Relaxed structures from a DFT study of Se on O's site in Ta2O5 (C2/c)

They can include metastable forms and reference structures, such as a clean host or a free molecule. Learned potentials proposed many of the starting structures, and made any amorphous part.

A periodic cell (O119SeTa48), relaxed in r2SCAN:
168
Lattice="-12.8228 0 -0.0563 -3.7247 7.3006 -10.7666 -3.7247 -7.3006 -10.7666" pbc="T T T"
O -17.812 -0.328 -20.91
O -7.773 0.539 -20.136
O -10.597 -0.373 -19.567
O -13.086 0.269 -19.019
O -15.947 -0.259 -18.745
O -18.434 0.338 -18.267
O -12.123 -2.103 -18.2
Ta -10.32 -1.254 -17.612
O -8.525 -0.697 -17.594
Ta -16.65 1.237 -17.635
O -14.871 1.941 -17.535
Ta -6.683 -1.149 -17.381
Ta -13.103 1.223 -17.437
O -17.658 -2.076 -16.881
O -11.252 0.345 -16.853
O -17.694 2.807 -16.947
Se -7.694 1.738 -16.749
O -7.332 -2.708 -16.299
O -13.77 -0.284 -16.34
O -16.688 0.279 -16.059
O -10.269 -2.178 -16.021
O -10.31 2.718 -16.023
O -12.761 -2.792 -15.5
O -12.792 2.08 -15.491
O -6.334 -0.477 -15.353
Ta -17.366 3.602 -14.985
Ta -10.912 -3.678 -14.908
Ta -17.32 -1.247 -14.921
Ta -10.927 1.196 -14.902
O -15.576 2.939 -14.882
O -9.132 -4.373 -14.821
O -15.533 -1.954 -14.846
Ta -13.768 -1.242 -14.762
Ta -13.792 3.638 -14.777
Ta -7.351 -3.668 -14.739
O -9.203 0.417 -14.648
Ta -7.39 1.059 -14.531
O -11.941 -0.349 -14.174
O -5.546 2.054 -14.154
O -11.941 4.534 -14.196
O -5.496 -2.81 -14.133
O -14.432 -4.589 -13.667
O -14.435 0.288 -13.662
O -8.012 -2.178 -13.597
O -8.033 2.666 -13.603
O -14.454 5.139 -13.648
O -17.32 -5.16 -13.368
O -17.298 -0.269 -13.351
O -17.359 4.585 -13.42
O -10.917 -2.7 -13.346
O -10.943 2.179 -13.344
O -7.008 -4.535 -12.784
O -13.423 -2.078 -12.816
O -13.429 2.812 -12.827
O -7.024 5.198 -12.816
O -6.986 0.288 -12.676
Ta -11.586 -6.06 -12.235
O -9.808 -5.358 -12.156
Ta -5.163 -3.648 -12.202
O -16.214 -2.931 -12.166
Ta -11.579 -1.188 -12.234
Ta -5.129 1.233 -12.179
O -16.2 1.972 -12.169
Ta -11.587 3.698 -12.246
O -9.804 4.387 -12.164
Ta -5.178 6.084 -12.226
Ta -8.036 -6.071 -12.067
Ta -14.435 -3.63 -12.092
O -9.798 -0.513 -12.093
Ta -14.418 1.263 -12.101
Ta -14.45 6.107 -12.078
Ta -8.043 -1.271 -11.99
Ta -8.038 3.67 -12.045
O -12.591 -4.508 -11.503
O -12.592 0.369 -11.509
O -6.187 2.769 -11.481
O -12.61 5.23 -11.504
O -6.177 -2.114 -11.434
O -15.091 -5.157 -11.015
O -15.109 -0.242 -11.009
O -8.712 7.024 -10.956
O -8.71 -2.754 -10.919
O -8.698 2.157 -10.94
O -15.118 4.623 -10.944
O -11.581 -7.022 -10.667
O -11.58 -2.157 -10.667
O -11.579 2.735 -10.674
O -5.171 -4.627 -10.642
O -5.15 0.276 -10.607
O -5.183 5.128 -10.65
O -14.087 -2.757 -10.15
O -7.699 -5.234 -10.116
O -7.678 -0.372 -10.077
O -14.092 2.114 -10.137
O -7.697 4.514 -10.123
Ta -12.25 -3.65 -9.553
Ta -12.247 1.238 -9.557
Ta -5.852 -6.13 -9.538
Ta -5.827 -1.239 -9.505
O -10.479 0.503 -9.463
Ta -5.848 3.614 -9.535
O -10.489 5.359 -9.476
Ta -12.261 6.079 -9.547
Ta -15.087 -6.064 -9.41
O -10.482 -4.381 -9.448
O -4.034 -1.915 -9.427
Ta -15.086 -1.184 -9.44
Ta -8.699 1.189 -9.369
O -4.06 2.94 -9.422
Ta -15.112 3.656 -9.373
Ta -8.716 6.065 -9.386
Ta -8.703 -3.71 -9.331
O -13.239 -5.21 -8.828
O -6.867 -2.777 -8.774
O -13.248 -0.315 -8.835
O -6.858 2.061 -8.8
O -13.264 4.534 -8.805
O -15.67 -4.433 -8.424
O -9.373 -2.166 -8.257
O -2.947 0.311 -8.253
O -9.369 2.688 -8.251
O -2.923 5.147 -8.169
O -5.93 -5.117 -8.006
O -12.253 -2.676 -7.987
O -12.251 2.183 -7.978
O -5.92 4.53 -7.957
O -5.834 -0.272 -7.94
O -14.717 -1.964 -7.49
O -8.373 -4.513 -7.404
O -8.345 0.346 -7.421
O -14.759 2.789 -7.439
Ta -12.882 -1.156 -6.864
Ta -12.932 3.683 -6.851
Ta -6.514 -3.614 -6.837
Ta -2.919 -3.471 -6.784
O -4.744 -2.858 -6.811
O -11.117 -0.452 -6.774
Ta -6.51 1.243 -6.838
O -11.151 4.376 -6.767
Ta -9.357 -1.196 -6.692
Ta -2.956 1.244 -6.663
O -4.734 1.945 -6.743
Ta -9.39 3.642 -6.673
O -7.53 -2.08 -6.111
O -13.932 0.367 -6.139
O -7.537 2.774 -6.097
O -10.049 -2.692 -5.575
O -3.619 -0.279 -5.562
O -10.054 2.145 -5.571
O -12.958 -2.161 -5.321
O -6.516 0.273 -5.27
O -12.929 2.707 -5.285
O -2.657 -2.812 -4.771
O -9.023 -0.347 -4.736
O -2.617 2.079 -4.704
Ta -7.191 -1.225 -4.151
Ta -13.601 1.197 -4.181
O -5.415 -1.946 -4.082
O -11.826 0.481 -4.09
Ta -3.642 -1.238 -3.988
Ta -10.052 1.188 -3.992
O -1.801 -0.358 -3.407
O -8.208 2.078 -3.417
O -4.309 0.262 -2.873
O -7.187 -0.271 -2.58
O -9.702 0.349 -2.054
O -12.51 -0.499 -1.408
O -2.471 0.328 -0.713

A periodic cell (O119SeTa48, charge +2), relaxed in r2SCAN:
168
Lattice="-12.8228 0 -0.0563 -3.7247 7.3006 -10.7666 -3.7247 -7.3006 -10.7666" pbc="T T T"
O -17.833 -0.334 -20.892
O -7.788 0.505 -20.159
O -10.593 -0.369 -19.55
O -13.084 0.274 -19.002
O -16.027 -0.269 -18.719
O -12.097 -2.096 -18.182
O -18.554 0.371 -18.184
Ta -10.274 -1.255 -17.609
O -8.478 -0.652 -17.562
Ta -16.661 1.225 -17.625
O -14.88 1.924 -17.503
Ta -6.672 -1.255 -17.431
Ta -13.09 1.218 -17.428
O -17.657 -2.077 -16.874
O -17.832 2.746 -16.898
O -11.215 0.362 -16.85
Se -8.05 1.899 -16.616
O -7.334 -2.723 -16.286
O -13.726 -0.253 -16.293
O -9.735 2.574 -16.159
O -10.258 -2.173 -16.012
O -16.682 0.285 -16.039
O -12.753 -2.785 -15.483
O -12.617 2.162 -15.529
O -6.372 -0.343 -15.443
Ta -17.372 3.607 -14.966
Ta -10.904 -3.68 -14.9
Ta -17.319 -1.234 -14.93
Ta -10.938 1.137 -14.892
O -15.565 2.944 -14.888
O -9.127 -4.372 -14.798
O -15.547 -1.938 -14.842
Ta -13.787 3.662 -14.764
Ta -7.347 -3.677 -14.711
Ta -13.773 -1.266 -14.739
O -9.17 0.391 -14.614
Ta -7.375 0.957 -14.372
O -11.897 -0.343 -14.153
O -11.927 4.552 -14.18
O -5.507 -2.771 -14.135
O -5.562 2.049 -14.126
O -14.401 0.291 -13.672
O -14.437 5.14 -13.651
O -14.431 -4.595 -13.642
O -7.997 -2.153 -13.582
O -8.034 2.651 -13.587
O -17.316 -5.14 -13.371
O -17.337 -0.246 -13.363
O -10.894 2.221 -13.41
O -17.351 4.578 -13.408
O -10.909 -2.703 -13.33
O -7.008 -4.525 -12.773
O -13.416 -2.076 -12.809
O -13.391 2.801 -12.845
O -7.012 5.203 -12.807
O -6.997 0.294 -12.596
Ta -11.589 -6.057 -12.212
Ta -5.152 -3.646 -12.196
O -16.209 -2.919 -12.163
Ta -11.56 -1.224 -12.193
Ta -5.066 1.283 -12.167
O -16.148 1.993 -12.17
Ta -11.563 3.707 -12.249
Ta -5.178 6.089 -12.218
Ta -8.042 -6.066 -12.053
O -9.812 -5.352 -12.127
Ta -14.438 -3.635 -12.071
O -9.791 -0.523 -12.057
Ta -14.365 1.253 -12.103
O -9.786 4.397 -12.146
Ta -14.448 6.108 -12.069
Ta -8.025 3.67 -12.043
Ta -8.057 -1.331 -11.926
O -12.601 -4.511 -11.477
O -12.57 0.352 -11.506
O -6.16 2.778 -11.474
O -12.593 5.227 -11.486
O -6.173 -2.107 -11.418
O -15.108 -5.135 -10.963
O -15.099 -0.244 -11.029
O -15.094 4.594 -10.968
O -8.734 -2.797 -10.9
O -8.673 2.158 -10.927
O -8.703 7.027 -10.937
O -11.555 2.708 -10.697
O -11.594 -7.016 -10.638
O -5.166 -4.625 -10.645
O -11.564 -2.176 -10.625
O -5.106 0.303 -10.599
O -5.175 5.134 -10.642
O -7.703 -5.232 -10.098
O -14.083 -2.753 -10.128
O -7.663 -0.38 -10.058
O -14.059 2.09 -10.145
O -7.684 4.514 -10.109
Ta -12.209 1.227 -9.552
Ta -5.852 -6.138 -9.549
Ta -12.285 -3.662 -9.526
Ta -5.783 -1.184 -9.529
Ta -5.828 3.618 -9.527
Ta -12.261 6.07 -9.543
Ta -15.117 -6.087 -9.384
O -10.508 -4.414 -9.412
O -4.013 -1.911 -9.434
Ta -15.074 -1.158 -9.444
O -10.451 0.491 -9.447
Ta -8.676 1.197 -9.357
O -4.05 2.92 -9.442
Ta -15.09 3.613 -9.408
O -10.487 5.373 -9.442
Ta -8.7 6.056 -9.373
Ta -8.753 -3.752 -9.301
O -13.274 -5.215 -8.785
O -6.838 -2.766 -8.781
O -13.229 -0.318 -8.829
O -6.842 2.069 -8.786
O -13.263 4.522 -8.811
O -2.897 -4.486 -8.278
O -2.934 0.326 -8.256
O -9.345 -2.183 -8.233
O -9.355 2.69 -8.24
O -2.938 5.118 -8.24
O -5.894 -5.092 -8.036
O -12.266 -2.69 -7.963
O -12.226 2.182 -7.978
O -5.819 -0.265 -7.936
O -5.875 4.543 -7.945
O -14.727 -1.947 -7.49
O -8.329 -4.513 -7.39
O -8.328 0.337 -7.406
O -14.748 2.789 -7.445
Ta -6.499 -3.512 -6.979
Ta -12.877 -1.149 -6.856
Ta -12.913 3.669 -6.857
Ta -2.902 -3.43 -6.766
O -4.737 -2.801 -6.846
O -11.109 -0.453 -6.767
Ta -6.498 1.247 -6.826
O -11.14 4.382 -6.757
Ta -9.355 -1.185 -6.673
Ta -2.948 1.25 -6.656
O -4.724 1.951 -6.734
Ta -9.377 3.648 -6.668
O -7.52 -2.136 -6.065
O -13.922 0.367 -6.13
O -7.525 2.777 -6.083
O -10.048 -2.687 -5.569
O -3.608 -0.274 -5.556
O -10.04 2.156 -5.554
O -12.968 -2.19 -5.333
O -6.506 0.266 -5.264
O -12.92 2.708 -5.288
O -2.656 -2.802 -4.75
O -9.01 -0.347 -4.731
O -2.609 2.087 -4.695
Ta -13.591 1.199 -4.176
O -5.405 -1.945 -4.066
Ta -7.174 -1.207 -4.12
O -11.816 0.485 -4.085
Ta -3.64 -1.22 -3.972
Ta -10.042 1.193 -3.982
O -1.791 -0.353 -3.396
O -8.202 2.083 -3.398
O -4.311 0.274 -2.863
O -7.171 -0.263 -2.549
O -9.695 0.345 -2.039
O -12.5 -0.504 -1.411
O -2.47 0.334 -0.712

A periodic cell (O119SeTa48, charge +4), relaxed in r2SCAN:
168
Lattice="-12.8228 0 -0.0563 -3.7247 7.3006 -10.7666 -3.7247 -7.3006 -10.7666" pbc="T T T"
O -17.817 -0.319 -20.895
O -7.774 0.479 -20.163
O -10.573 -0.341 -19.546
O -13.107 0.291 -19.043
O -15.97 -0.248 -18.754
O -12.061 -2.074 -18.195
O -18.472 0.316 -18.234
Ta -10.209 -1.172 -17.615
Ta -16.6 1.233 -17.644
Ta -6.603 -1.206 -17.491
O -14.866 1.97 -17.52
O -8.409 -0.47 -17.415
Ta -13.106 1.182 -17.43
O -17.712 -2.153 -16.89
O -11.278 0.34 -16.884
O -17.733 2.755 -16.842
O -13.777 -0.294 -16.34
O -10.233 -2.175 -16.064
O -16.547 0.214 -16.105
O -10.142 2.644 -15.996
O -7.478 -2.305 -15.894
O -6.147 -0.267 -15.615
O -12.733 -2.771 -15.506
O -12.759 2.094 -15.497
Ta -17.213 -1.267 -14.992
Se -7.218 2.057 -14.97
Ta -17.212 3.794 -14.993
Ta -10.903 -3.66 -14.928
O -9.393 0.205 -14.858
Ta -11.021 1.254 -14.907
O -15.522 2.939 -14.862
O -9.106 -4.355 -14.829
O -15.497 -2.021 -14.827
Ta -13.757 3.704 -14.753
Ta -13.742 -1.231 -14.739
Ta -7.318 -3.786 -14.63
Ta -7.745 -0.581 -14.601
O -11.983 -0.334 -14.152
O -5.617 2.214 -14.21
O -11.906 4.533 -14.182
O -5.551 -2.694 -14.097
O -14.478 0.281 -13.679
O -8.098 2.888 -13.743
O -14.436 5.174 -13.654
O -14.435 -4.598 -13.642
O -8.132 -2.134 -13.489
O -17.34 -0.226 -13.463
O -17.348 -5.079 -13.406
O -10.904 -2.669 -13.371
O -17.277 4.648 -13.381
O -10.907 2.162 -13.32
O -7.093 0.095 -12.865
O -7.037 -4.47 -12.776
O -13.421 -2.085 -12.807
O -13.423 2.8 -12.827
O -6.986 5.242 -12.791
Ta -11.579 -6.059 -12.22
Ta -5.129 -3.603 -12.178
Ta -11.599 -1.204 -12.227
Ta -5.201 1.179 -12.222
O -16.282 1.921 -12.21
Ta -11.574 3.709 -12.246
Ta -5.162 6.141 -12.198
O -9.803 -5.339 -12.118
Ta -14.427 -3.64 -12.077
O -16.204 -2.888 -12.141
Ta -14.466 1.27 -12.13
O -9.785 4.382 -12.138
Ta -14.444 6.139 -12.066
Ta -8.054 -6.075 -11.989
O -9.814 -0.511 -12.046
Ta -8.008 3.723 -11.994
Ta -8.123 -1.296 -11.668
O -12.606 -4.512 -11.474
O -12.62 0.358 -11.516
O -6.213 2.741 -11.52
O -12.591 5.235 -11.495
O -6.218 -2.13 -11.37
O -15.134 -0.255 -11.033
O -8.682 2.158 -10.963
O -15.101 4.615 -10.973
O -15.135 -5.1 -10.936
O -8.774 -2.848 -10.863
O -8.7 7.02 -10.937
O -11.576 -7.021 -10.651
O -11.585 -2.171 -10.655
O -5.206 0.221 -10.67
O -11.576 2.738 -10.671
O -5.169 5.127 -10.657
O -5.151 -4.607 -10.631
O -14.096 2.079 -10.173
O -7.674 -5.229 -10.071
O -14.085 -2.761 -10.124
O -7.68 4.525 -10.149
O -7.694 -0.35 -10.02
Ta -12.22 1.223 -9.62
Ta -12.245 6.069 -9.559
Ta -5.811 -6.096 -9.51
Ta -12.255 -3.651 -9.535
Ta -5.78 -1.281 -9.452
Ta -15.08 -1.189 -9.468
O -10.461 0.512 -9.465
O -4.052 2.9 -9.467
Ta -5.799 3.637 -9.529
O -10.468 5.364 -9.452
Ta -15.11 -6.081 -9.386
O -10.489 -4.406 -9.374
O -4.021 -1.963 -9.38
Ta -15.092 3.606 -9.434
Ta -8.715 1.302 -9.322
Ta -8.702 6.075 -9.339
Ta -8.718 -3.776 -9.208
O -13.281 -5.187 -8.778
O -13.256 -0.331 -8.832
O -6.849 2.11 -8.793
O -13.281 4.532 -8.82
O -6.819 -2.793 -8.719
O -2.954 0.287 -8.277
O -9.385 2.759 -8.26
O -9.327 -2.165 -8.239
O -3.006 5.064 -8.214
O -2.957 -4.642 -8.093
O -12.252 -2.659 -7.976
O -12.244 2.148 -8.009
O -5.815 4.625 -7.976
O -5.822 -5.139 -7.926
O -5.801 -0.251 -7.93
O -14.743 -2.022 -7.488
O -14.751 2.77 -7.477
O -8.332 -4.542 -7.358
O -8.324 0.376 -7.422
Ta -12.818 -1.075 -6.934
Ta -12.902 3.621 -6.908
Ta -6.439 -3.647 -6.794
O -11.071 -0.428 -6.78
Ta -6.487 1.268 -6.835
O -4.71 1.989 -6.757
O -11.15 4.392 -6.781
Ta -2.799 -3.475 -6.675
Ta -9.289 -1.186 -6.675
Ta -2.956 1.229 -6.706
Ta -9.375 3.708 -6.65
O -4.659 -3.013 -6.619
O -7.486 -2.098 -6.083
O -13.915 0.378 -6.139
O -7.525 2.796 -6.104
O -10.022 -2.674 -5.575
O -10.031 2.182 -5.567
O -3.605 -0.229 -5.546
O -12.873 -2.099 -5.348
O -6.496 0.299 -5.265
O -12.908 2.705 -5.306
O -2.618 2.162 -4.759
O -2.562 -2.702 -4.72
O -8.993 -0.331 -4.733
Ta -13.536 1.207 -4.188
O -5.378 -1.898 -4.057
Ta -7.151 -1.195 -4.144
O -11.794 0.495 -4.071
Ta -3.62 -1.161 -3.95
Ta -10.006 1.215 -3.997
O -1.769 -0.302 -3.384
O -8.192 2.105 -3.41
O -4.277 0.329 -2.843
O -7.166 -0.252 -2.564
O -9.681 0.363 -2.045
O -12.484 -0.451 -1.39
O -2.454 0.368 -0.686

A periodic cell (O119SeTa48, charge +1, atomic moments summing to 0.7 μB), relaxed in r2SCAN:
168
Lattice="-12.8228 0 -0.0563 -3.7247 7.3006 -10.7666 -3.7247 -7.3006 -10.7666" pbc="T T T"
O -17.827 -0.327 -20.886
O -7.78 0.535 -20.134
O -10.593 -0.367 -19.55
O -13.09 0.271 -19.005
O -16.009 -0.263 -18.72
O -12.101 -2.1 -18.185
O -18.526 0.371 -18.191
Ta -10.29 -1.246 -17.599
O -8.487 -0.674 -17.559
Ta -16.656 1.241 -17.618
O -14.879 1.936 -17.512
Ta -6.667 -1.244 -17.408
Ta -13.102 1.218 -17.424
O -17.652 -2.08 -16.871
O -17.736 2.801 -16.924
O -11.243 0.346 -16.848
Se -7.735 1.789 -16.726
O -7.33 -2.734 -16.287
O -13.759 -0.278 -16.321
O -10.255 -2.177 -16.012
O -16.689 0.288 -16.039
O -10.2 2.688 -16.041
O -12.752 -2.788 -15.488
O -12.75 2.1 -15.488
O -6.357 -0.406 -15.389
Ta -17.369 3.607 -14.964
Ta -10.905 -3.679 -14.899
Ta -17.317 -1.231 -14.914
Ta -10.935 1.204 -14.895
O -15.571 2.947 -14.873
O -9.125 -4.374 -14.797
O -15.539 -1.937 -14.836
Ta -13.789 3.655 -14.765
Ta -7.345 -3.678 -14.707
Ta -13.762 -1.249 -14.748
O -9.179 0.432 -14.648
Ta -7.383 1.004 -14.406
O -11.924 -0.345 -14.165
O -11.933 4.543 -14.183
O -5.5 -2.784 -14.125
O -5.548 2.054 -14.126
O -14.418 0.292 -13.664
O -14.429 -4.587 -13.647
O -8.003 -2.162 -13.585
O -8.032 2.671 -13.606
O -14.447 5.147 -13.641
O -17.316 -5.145 -13.361
O -17.353 4.59 -13.406
O -10.907 -2.701 -13.335
O -17.311 -0.256 -13.344
O -10.926 2.195 -13.348
O -7.005 -4.529 -12.767
O -13.416 -2.075 -12.805
O -13.41 2.816 -12.824
O -7.017 5.202 -12.803
O -6.981 0.287 -12.627
Ta -11.585 -6.059 -12.215
Ta -5.151 -3.645 -12.19
O -16.207 -2.921 -12.153
Ta -11.565 -1.199 -12.22
O -16.165 1.988 -12.153
Ta -11.575 3.71 -12.235
Ta -5.177 6.093 -12.213
O -9.807 -5.356 -12.13
Ta -14.43 -3.626 -12.075
O -9.787 -0.515 -12.078
Ta -14.384 1.26 -12.101
Ta -5.084 1.255 -12.148
O -9.789 4.392 -12.147
Ta -14.448 6.114 -12.067
Ta -8.036 -6.069 -12.047
Ta -8.026 3.671 -12.032
Ta -8.051 -1.315 -11.943
O -12.594 -4.509 -11.481
O -12.575 0.367 -11.505
O -6.17 2.772 -11.472
O -12.601 5.236 -11.484
O -6.172 -2.114 -11.416
O -15.101 -5.143 -10.984
O -15.098 -0.24 -11.015
O -15.101 4.607 -10.953
O -8.725 -2.781 -10.906
O -8.68 2.154 -10.936
O -8.705 7.025 -10.936
O -11.565 2.731 -10.674
O -11.588 -7.017 -10.642
O -5.167 -4.619 -10.631
O -11.573 -2.162 -10.65
O -5.128 0.278 -10.589
O -5.176 5.133 -10.64
O -7.698 -5.231 -10.094
O -14.082 -2.75 -10.132
O -7.667 -0.377 -10.06
O -14.067 2.098 -10.136
O -7.689 4.514 -10.114
Ta -12.218 1.23 -9.55
Ta -5.852 -6.125 -9.527
Ta -12.256 -3.65 -9.534
Ta -5.813 -1.236 -9.491
O -10.456 0.498 -9.452
Ta -5.833 3.619 -9.523
Ta -12.263 6.078 -9.535
Ta -15.099 -6.064 -9.391
O -10.488 -4.388 -9.419
O -4.019 -1.911 -9.41
Ta -15.076 -1.165 -9.438
Ta -8.679 1.196 -9.36
O -4.052 2.927 -9.429
Ta -15.093 3.621 -9.397
O -10.489 5.371 -9.448
Ta -8.707 6.063 -9.368
Ta -8.714 -3.721 -9.298
O -13.253 -5.21 -8.798
O -6.861 -2.775 -8.764
O -13.231 -0.309 -8.83
O -6.843 2.068 -8.786
O -13.262 4.526 -8.803
O -15.68 -4.434 -8.382
O -9.365 -2.166 -8.239
O -2.936 0.324 -8.248
O -9.357 2.693 -8.243
O -2.93 5.123 -8.214
O -5.915 -5.107 -7.996
O -12.251 -2.673 -7.971
O -12.232 2.182 -7.972
O -5.823 -0.272 -7.924
O -5.89 4.545 -7.948
O -14.702 -1.932 -7.486
O -8.364 -4.512 -7.383
O -8.332 0.35 -7.412
O -14.748 2.79 -7.438
Ta -6.514 -3.597 -6.843
Ta -2.897 -3.42 -6.776
O -4.734 -2.861 -6.793
Ta -12.866 -1.145 -6.85
O -11.104 -0.439 -6.761
Ta -6.498 1.245 -6.824
Ta -12.913 3.671 -6.85
O -11.139 4.379 -6.757
Ta -9.348 -1.184 -6.677
Ta -2.946 1.252 -6.653
O -4.723 1.951 -6.731
Ta -9.376 3.646 -6.666
O -7.525 -2.083 -6.089
O -13.921 0.373 -6.126
O -7.526 2.777 -6.085
O -10.045 -2.684 -5.566
O -3.61 -0.273 -5.552
O -10.042 2.154 -5.556
O -12.956 -2.166 -5.315
O -6.507 0.278 -5.255
O -12.919 2.71 -5.28
O -2.653 -2.801 -4.757
O -9.015 -0.34 -4.725
O -2.609 2.084 -4.689
Ta -13.592 1.2 -4.17
O -5.408 -1.939 -4.065
Ta -7.183 -1.215 -4.131
O -11.817 0.487 -4.078
Ta -3.638 -1.226 -3.971
Ta -10.043 1.196 -3.981
O -1.793 -0.35 -3.393
O -8.202 2.084 -3.398
O -4.306 0.271 -2.857
O -7.182 -0.265 -2.558
O -9.699 0.352 -2.037
O -12.504 -0.495 -1.397
O -2.468 0.335 -0.7

A periodic cell (O119SeTa48, charge +3, atomic moments summing to 0.8 μB), relaxed in r2SCAN:
168
Lattice="-12.8228 0 -0.0563 -3.7247 7.3006 -10.7666 -3.7247 -7.3006 -10.7666" pbc="T T T"
O -17.833 -0.336 -20.894
O -7.793 0.489 -20.17
O -10.59 -0.36 -19.541
O -13.083 0.275 -18.99
O -16.031 -0.269 -18.716
O -12.071 -2.085 -18.168
O -18.559 0.373 -18.181
Ta -10.255 -1.232 -17.595
Ta -16.665 1.215 -17.63
O -8.467 -0.486 -17.488
O -14.885 1.923 -17.498
Ta -6.673 -1.251 -17.42
Ta -13.102 1.208 -17.41
O -17.675 -2.059 -16.869
O -17.861 2.738 -16.904
O -11.214 0.366 -16.836
Se -8.087 1.919 -16.565
O -7.368 -2.7 -16.281
O -13.725 -0.258 -16.283
O -9.707 2.526 -16.161
O -10.248 -2.164 -16.011
O -16.693 0.293 -16.033
O -12.751 -2.78 -15.478
O -12.612 2.156 -15.52
O -6.384 -0.336 -15.422
Ta -17.378 3.598 -14.976
Ta -10.906 -3.678 -14.896
Ta -17.328 -1.225 -14.919
Ta -10.961 1.116 -14.871
O -15.571 2.947 -14.896
O -9.128 -4.363 -14.791
O -15.558 -1.939 -14.839
Ta -13.789 3.666 -14.761
Ta -7.351 -3.669 -14.705
Ta -13.787 -1.278 -14.726
O -9.175 0.369 -14.612
Ta -7.386 0.894 -14.284
O -11.926 4.55 -14.177
O -5.513 -2.764 -14.132
O -11.903 -0.352 -14.134
O -5.572 2.037 -14.117
O -14.396 0.299 -13.676
O -14.437 5.138 -13.652
O -14.436 -4.593 -13.646
O -7.995 -2.143 -13.566
O -8.028 2.634 -13.603
O -17.323 -5.142 -13.366
O -17.34 -0.237 -13.351
O -10.886 2.216 -13.407
O -17.364 4.575 -13.424
O -10.911 -2.703 -13.322
O -7.014 -4.523 -12.77
O -13.423 -2.075 -12.805
O -13.382 2.804 -12.848
O -7.013 5.195 -12.816
O -6.998 0.281 -12.543
Ta -11.556 3.714 -12.252
Ta -11.59 -6.053 -12.209
Ta -5.157 -3.65 -12.191
O -16.217 -2.92 -12.161
Ta -11.556 -1.234 -12.179
Ta -5.038 1.316 -12.177
O -16.13 2.016 -12.173
Ta -5.179 6.093 -12.225
Ta -8.043 -6.07 -12.052
O -9.811 -5.355 -12.12
Ta -14.448 -3.641 -12.071
Ta -14.343 1.256 -12.106
O -9.774 4.39 -12.149
Ta -14.448 6.111 -12.069
O -9.791 -0.53 -12.041
Ta -8.014 3.663 -12.048
Ta -8.071 -1.366 -11.886
O -12.609 -4.509 -11.474
O -12.572 0.351 -11.498
O -6.149 2.785 -11.472
O -12.587 5.228 -11.482
O -6.174 -2.106 -11.403
O -15.115 -5.136 -10.959
O -15.113 -0.237 -11.049
O -15.092 4.602 -10.963
O -8.751 -2.825 -10.886
O -8.661 2.156 -10.93
O -8.7 7.027 -10.928
O -11.555 2.711 -10.698
O -5.173 5.135 -10.651
O -11.597 -7.014 -10.633
O -5.17 -4.623 -10.634
O -11.56 -2.182 -10.61
O -5.085 0.329 -10.597
O -7.701 -5.239 -10.081
O -14.089 -2.747 -10.127
O -14.061 2.095 -10.141
O -7.678 4.516 -10.11
O -7.664 -0.386 -10.042
Ta -5.848 -6.135 -9.542
Ta -12.313 -3.657 -9.523
Ta -15.075 -1.133 -9.459
Ta -5.761 -1.143 -9.55
Ta -12.203 1.24 -9.548
Ta -5.821 3.638 -9.515
Ta -12.252 6.069 -9.547
Ta -15.122 -6.104 -9.389
O -10.535 -4.439 -9.403
O -4.006 -1.904 -9.421
O -10.447 0.502 -9.436
Ta -8.671 1.206 -9.351
O -4.05 2.932 -9.439
Ta -15.087 3.62 -9.402
O -10.481 5.375 -9.431
Ta -8.691 6.059 -9.364
Ta -8.79 -3.792 -9.284
O -13.292 -5.214 -8.78
O -6.815 -2.772 -8.788
O -13.228 -0.315 -8.826
O -6.837 2.091 -8.775
O -13.272 4.533 -8.802
O -2.926 -4.504 -8.276
O -2.929 0.34 -8.264
O -9.328 -2.202 -8.226
O -9.35 2.702 -8.24
O -2.964 5.132 -8.227
O -5.846 -5.119 -7.994
O -12.278 -2.69 -7.957
O -12.228 2.193 -7.971
O -5.82 -0.266 -7.932
O -5.817 4.601 -7.939
O -14.733 -1.941 -7.504
O -8.313 -4.525 -7.388
O -8.325 0.337 -7.402
O -14.751 2.801 -7.438
Ta -6.509 -3.48 -7.042
Ta -12.869 -1.136 -6.858
Ta -12.912 3.676 -6.853
Ta -2.879 -3.41 -6.8
O -4.737 -2.827 -6.83
O -11.101 -0.457 -6.761
Ta -6.496 1.249 -6.818
O -11.139 4.39 -6.75
Ta -9.347 -1.189 -6.673
Ta -2.949 1.254 -6.657
O -4.723 1.954 -6.73
Ta -9.372 3.659 -6.665
O -7.506 -2.143 -6.062
O -13.919 0.373 -6.135
O -7.52 2.784 -6.077
O -10.041 -2.693 -5.571
O -3.6 -0.281 -5.563
O -10.033 2.162 -5.556
O -13.004 -2.193 -5.345
O -6.504 0.269 -5.256
O -12.928 2.719 -5.282
O -2.704 -2.849 -4.769
O -9.01 -0.351 -4.735
O -2.615 2.098 -4.697
Ta -13.595 1.204 -4.176
O -5.408 -1.951 -4.071
Ta -7.176 -1.204 -4.115
O -11.819 0.491 -4.094
Ta -3.647 -1.222 -3.977
Ta -10.043 1.196 -3.985
O -1.795 -0.358 -3.406
O -8.2 2.084 -3.396
O -4.315 0.267 -2.862
O -7.172 -0.264 -2.541
O -9.695 0.346 -2.042
O -12.5 -0.507 -1.423
O -2.469 0.333 -0.71
